Relaxed structures: Si0.125Ge0.875/Si0.53125Ge0.46875 on Si0.25Ge0.75(110)

Each layer is strained to the substrate's lattice, and an alloy is one quasirandom cell.

A superlattice of the two layers (Ge86Si42), relaxed in r2SCAN:
128
Lattice="7.9139 0 0 0 11.192 0 0 0 31.474" pbc="T T T"
Si 0.003 0.05 1.027
Ge 3.953 0.026 0.988
Ge 1.973 4.165 0.968
Ge 5.94 4.166 0.981
Ge 0.001 5.597 0.98
Ge 3.955 5.587 0.986
Ge 1.945 9.832 1.019
Ge 5.968 9.83 1.006
Si 0.01 1.376 2.979
Ge 3.946 1.398 2.997
Ge 1.945 2.799 3.004
Ge 5.967 2.763 2.987
Ge 0.011 6.987 2.985
Ge 3.945 6.992 2.981
Ge 1.974 8.428 3.019
Ge 5.939 8.392 2.983
Si 1.97 4.184 4.97
Ge 5.944 4.183 4.972
Ge 0.028 5.577 4.976
Ge 3.929 5.57 4.973
Si 1.973 9.792 4.985
Ge 5.94 9.791 4.974
Ge 0.028 11.191 4.954
Ge 3.929 11.168 4.978
Ge 1.972 2.817 6.942
Ge 0.009 1.372 6.988
Ge 3.948 1.396 6.962
Ge 5.941 2.788 6.97
Ge 0.009 6.99 6.964
Ge 3.947 6.997 6.969
Ge 1.97 8.43 6.956
Ge 5.944 8.4 6.971
Si 0.005 0.029 8.984
Ge 3.952 0.009 8.965
Ge 1.975 4.184 8.966
Ge 5.939 4.185 8.974
Ge 0.006 5.603 8.966
Ge 3.951 5.598 8.973
Ge 1.947 9.818 8.973
Ge 5.967 9.819 8.965
Si 0.009 1.368 10.93
Ge 3.948 1.393 10.967
Ge 1.944 2.789 10.977
Ge 5.968 2.761 10.965
Ge 0.009 6.991 10.968
Ge 3.948 7 10.967
Ge 1.974 8.427 10.984
Ge 5.94 8.396 10.953
Ge 0.027 0.001 12.913
Si 1.972 4.182 12.936
Ge 3.928 5.565 12.948
Ge 5.94 9.788 12.945
Ge 5.943 4.179 12.955
Ge 0.03 5.576 12.955
Si 1.975 9.788 12.953
Ge 3.93 11.168 12.951
Ge 0.01 1.401 14.927
Ge 3.945 1.391 14.938
Ge 1.983 2.833 14.914
Ge 1.983 8.427 14.934
Ge 5.932 8.376 14.929
Ge 5.93 2.809 14.974
Ge 0.012 6.98 14.951
Ge 3.946 6.954 14.971
Ge 3.923 0 16.945
Si 5.908 4.19 16.942
Si 1.98 9.787 16.904
Ge 5.934 9.788 16.917
Ge 0.033 11.19 16.933
Ge 2.006 4.192 16.953
Si 3.983 5.577 16.95
Ge 7.886 5.573 16.952
Si 5.93 2.773 18.834
Ge 1.982 8.35 18.821
Si 3.958 1.431 18.876
Si 7.911 1.436 18.865
Si 1.982 2.767 18.895
Si 0 6.979 18.887
Si 3.959 6.957 18.864
Ge 5.932 8.354 18.897
Si 3.987 0.022 20.759
Si 7.884 0.025 20.757
Si 1.979 4.2 20.779
Ge 5.936 4.203 20.777
Si 0.03 5.566 20.763
Si 3.928 5.565 20.763
Ge 1.983 9.855 20.761
Si 5.932 9.854 20.773
Ge -0.001 1.442 22.709
Ge 3.957 1.436 22.702
Si 1.982 2.825 22.698
Si 5.931 2.825 22.749
Ge 0.002 6.978 22.7
Ge 3.957 6.955 22.726
Ge 1.984 8.415 22.742
Ge 5.932 8.414 22.689
Ge 0.032 0.018 24.713
Ge 3.926 0.016 24.706
Ge 2.006 4.173 24.692
Si 5.909 4.172 24.686
Si 3.986 5.567 24.7
Ge 7.883 5.568 24.703
Si 1.979 9.797 24.689
Ge 5.936 9.798 24.695
Si 3.957 1.436 26.645
Si 5.93 2.775 26.594
Si 3.957 6.948 26.617
Si 0.002 6.973 26.643
Ge 1.984 8.35 26.597
Si 0 1.444 26.65
Si 1.983 2.776 26.66
Ge 5.932 8.35 26.666
Si 3.986 0.023 28.524
Si 7.886 0.022 28.535
Ge 5.937 4.205 28.534
Si 0.028 5.566 28.523
Si 3.93 5.569 28.527
Ge 1.981 9.86 28.532
Si 5.934 9.857 28.54
Si 1.978 4.202 28.551
Ge 3.96 1.441 30.464
Ge 7.911 1.414 30.506
Si 1.973 2.81 30.464
Si 5.941 2.805 30.487
Ge 3.959 6.998 30.462
Ge 7.912 6.988 30.45
Ge 1.971 8.419 30.502
Ge 5.943 8.438 30.469
